Relaxed crystal structures

ZrTc2O6 (P-31m), relaxed in r2SCAN:
{"group": "P-31m", "cell": {"a": 5.019, "c": 4.77}, "sites": [["Zr", "1a", 0, 0, 0], ["Tc", "2d", "1/3", "2/3", 0.5], ["O", "6k", 0.3363, 0, 0.2629]]}

TiTc2O6 (P-31m), relaxed in r2SCAN:
{"group": "P-31m", "cell": {"a": 4.865, "c": 4.602}, "sites": [["Ti", "1a", 0, 0, 0], ["Tc", "2d", "1/3", "2/3", 0.5], ["O", "6k", 0.3249, 0, 0.2505]]}

TiTc2O6 (C2/m), relaxed in r2SCAN:
{"group": "C2/m", "cell": {"a": 4.664, "b": 8.674, "c": 4.612, "beta": 91.91}, "sites": [["Ti", "2a", 0, 0, 0], ["Tc", "4h", 0, 0.3211, 0.5], ["O", "4i", 0.3275, 0, 0.273], ["O", "8j", 0.8316, 0.1608, 0.2396]]}

TiRe2O6 (C2/m), relaxed in r2SCAN:
{"group": "C2/m", "cell": {"a": 4.582, "b": 8.682, "c": 4.711, "beta": 92.14}, "sites": [["Ti", "2a", 0, 0, 0], ["Re", "4h", 0, 0.3191, 0.5], ["O", "4i", 0.3278, 0, 0.2763], ["O", "8j", 0.8302, 0.1599, 0.2363]]}

PbOs2O6 (Cmmm), relaxed in r2SCAN:
{"group": "Cmmm", "cell": {"a": 11.176, "b": 5.699, "c": 3.809}, "sites": [["Pb", "2c", 0.5, 0, 0.5], ["Os", "4g", 0.1404, 0, 0], ["O", "4i", 0, 0.2227, 0], ["O", "4e", 0.25, 0.25, 0], ["O", "4h", 0.1352, 0, 0.5]]}

SnRe2O6 (C2/m), relaxed in r2SCAN:
{"group": "C2/m", "cell": {"a": 4.593, "b": 8.827, "c": 4.883, "beta": 92.02}, "sites": [["Sn", "2a", 0, 0, 0], ["Re", "4h", 0, 0.3181, 0.5], ["O", "4i", 0.3357, 0, 0.2892], ["O", "8j", 0.8247, 0.1662, 0.239]]}

TiTc2O6 (P-31m), relaxed in HSE06:
{"group": "P-31m", "cell": {"a": 4.899, "c": 4.512}, "sites": [["Ti", "1a", 0, 0, 0], ["Tc", "2d", "1/3", "2/3", 0.5], ["O", "6k", 0.3252, 0, 0.252]]}

TiTc2O6 (P21/c), relaxed in r2SCAN:
{"group": "P2_1/c", "cell": {"a": 7.639, "b": 4.637, "c": 5.526, "beta": 93.8}, "sites": [["Ti", "2a", 0, 0, 0], ["Tc", "4e", 0.3302, 0.0023, 0.3273], ["O", "4e", 0.097, 0.3016, 0.7896], ["O", "4e", 0.4342, 0.3084, 0.1299], ["O", "4e", 0.772, 0.3082, 0.4727]]}
